Relaxed point defects in MoOsSi (Pnma)

Each is one defect in a periodic cell, named by the atoms that it adds and removes. Nearby atoms may have rearranged, and its site needn't be the most stable one. Unless it was free, the lattice is the bulk crystal's, which may come from another functional.

Cu in place of one Mo atom (CuMo15Os16Si16, net moment 1.9 μB), relaxed in r2SCAN:
48
Lattice="-6.0844 0 7.1015 6.0844 0 7.1015 6.0844 7.9112 0" pbc="T T T"
Os 2.104 2.964 0.435
Cu 0.186 0.989 1.255
Mo 3.142 4.967 2.253
Si 1.446 2.994 2.717
Si 7.53 6.895 2.717
Os 5.176 6.929 3.113
Os 0.956 0.989 3.954
Os 6.99 4.93 3.999
Os 0.905 4.959 3.999
Si -1.424 0.989 4.393
Si 4.64 4.965 4.391
Mo 2.944 3.01 4.844
Mo 2.931 6.925 4.823
Mo 9.028 6.879 4.844
Mo -0.106 2.974 5.822
Mo 5.998 2.958 5.825
Mo 5.979 6.915 5.822
Si -4.46 0.989 6.244
Si 1.642 0.989 6.219
Si 1.579 4.941 6.27
Si 7.663 4.948 6.27
Os -2.112 0.989 6.664
Os 3.99 0.989 6.693
Os 3.931 4.967 6.664
Os 2.116 2.964 7.526
Os 2.104 6.925 7.536
Os 8.2 6.925 7.526
Si 4.49 2.966 7.94
Si 10.574 6.923 7.94
Si -1.608 2.963 7.954
Si 4.477 6.926 7.954
Mo 0.115 0.989 8.387
Mo 6.172 4.932 8.414
Mo 0.088 4.957 8.414
Mo -2.943 0.989 9.36
Mo 3.142 0.989 9.372
Mo 3.142 4.922 9.354
Si 1.435 2.962 9.8
Si 7.519 6.927 9.8
Os -0.928 2.969 10.225
Os 5.176 2.96 10.214
Os 5.156 6.92 10.225
Os 0.901 0.989 11.088
Si -1.457 0.989 11.508
Si 4.64 4.924 11.492
Mo 2.931 2.964 11.924
Mo 5.998 6.931 12.926
Os 3.931 4.922 13.765

Cu in place of one Os atom (CuMo16Os15Si16, net moment 0.2 μB), relaxed in r2SCAN:
48
Lattice="-6.0844 0 7.1015 6.0844 0 7.1015 6.0844 7.9112 0" pbc="T T T"
Os 2.129 2.979 0.423
Mo 0.091 0.992 1.314
Mo 3.169 4.965 2.266
Si 1.472 2.929 2.703
Si 7.557 6.966 2.703
Os 5.198 6.955 3.13
Cu 0.923 0.992 4.006
Os 0.924 4.912 3.986
Os 7.009 4.983 3.986
Si -1.461 0.992 4.394
Si 4.648 4.948 4.397
Mo 2.937 6.913 4.847
Mo 2.937 2.968 4.852
Mo 9.022 6.927 4.852
Mo -0.133 2.934 5.815
Mo 5.987 2.961 5.797
Mo 5.951 6.962 5.815
Si -4.489 0.992 6.267
Si 1.591 0.992 6.265
Si 1.598 4.933 6.256
Si 7.683 4.962 6.256
Os -2.14 0.992 6.668
Os 3.97 0.992 6.661
Os 3.97 4.945 6.67
Os 2.142 2.97 7.538
Os 2.129 6.916 7.524
Os 8.227 6.924 7.538
Si 4.496 2.97 7.949
Si 10.58 6.925 7.948
Si -1.602 2.964 7.956
Si 4.482 6.931 7.956
Mo 0.112 0.992 8.384
Mo 6.202 4.942 8.398
Mo 0.117 4.953 8.398
Mo -2.942 0.992 9.354
Mo 3.137 0.991 9.352
Mo 3.169 4.929 9.367
Si 1.451 2.982 9.817
Si 7.535 6.913 9.817
Os 5.198 2.94 10.232
Os -0.898 2.978 10.217
Os 5.186 6.917 10.217
Os 0.918 0.992 11.088
Si -1.453 0.992 11.472
Si 4.649 4.947 11.498
Mo 2.937 2.981 11.948
Mo 5.987 6.934 12.899
Os 3.97 4.949 13.771

Cu in place of one Si atom (CuMo16Os16Si15, net moment 0.9 μB), relaxed in r2SCAN:
48
Lattice="-6.0844 0 7.1015 6.0844 0 7.1015 6.0844 7.9112 0" pbc="T T T"
Os 2.137 2.967 0.435
Mo 0.106 0.992 1.258
Mo 3.142 4.921 2.275
Si 1.428 2.989 2.692
Si 7.51 6.904 2.689
Os 5.158 6.911 3.117
Os 0.931 0.99 3.89
Os 6.996 4.941 3.999
Os 0.912 4.953 3.999
Si -1.411 0.992 4.403
Si 4.635 4.92 4.402
Mo 2.952 6.92 4.85
Mo 2.906 2.873 4.904
Mo 8.986 7.025 4.901
Mo -0.066 2.95 5.784
Mo 5.981 2.958 5.818
Mo 6.02 6.945 5.784
Si -4.459 0.992 6.248
Cu 1.508 0.993 6.235
Si 1.605 4.948 6.262
Si 7.689 4.947 6.262
Os -2.103 0.992 6.667
Os 3.932 0.991 6.686
Os 3.963 4.946 6.671
Os 2.135 2.969 7.535
Os 2.137 6.929 7.535
Os 8.22 6.927 7.534
Si -1.585 2.965 7.937
Si 4.5 6.931 7.936
Si 4.503 2.978 7.956
Si 10.588 6.915 7.956
Mo 0.154 0.991 8.411
Mo 0.111 4.933 8.398
Mo 6.195 4.959 8.398
Mo -2.921 0.992 9.357
Mo 3.173 0.993 9.372
Mo 3.142 4.975 9.377
Si 1.461 2.972 9.821
Si 7.545 6.923 9.82
Os -0.909 2.958 10.218
Os 5.159 2.984 10.219
Os 5.176 6.936 10.217
Os 0.931 0.992 11.084
Si -1.43 0.991 11.506
Si 4.635 4.975 11.503
Mo 2.953 2.976 11.952
Mo 5.981 6.936 12.919
Os 3.963 4.949 13.772
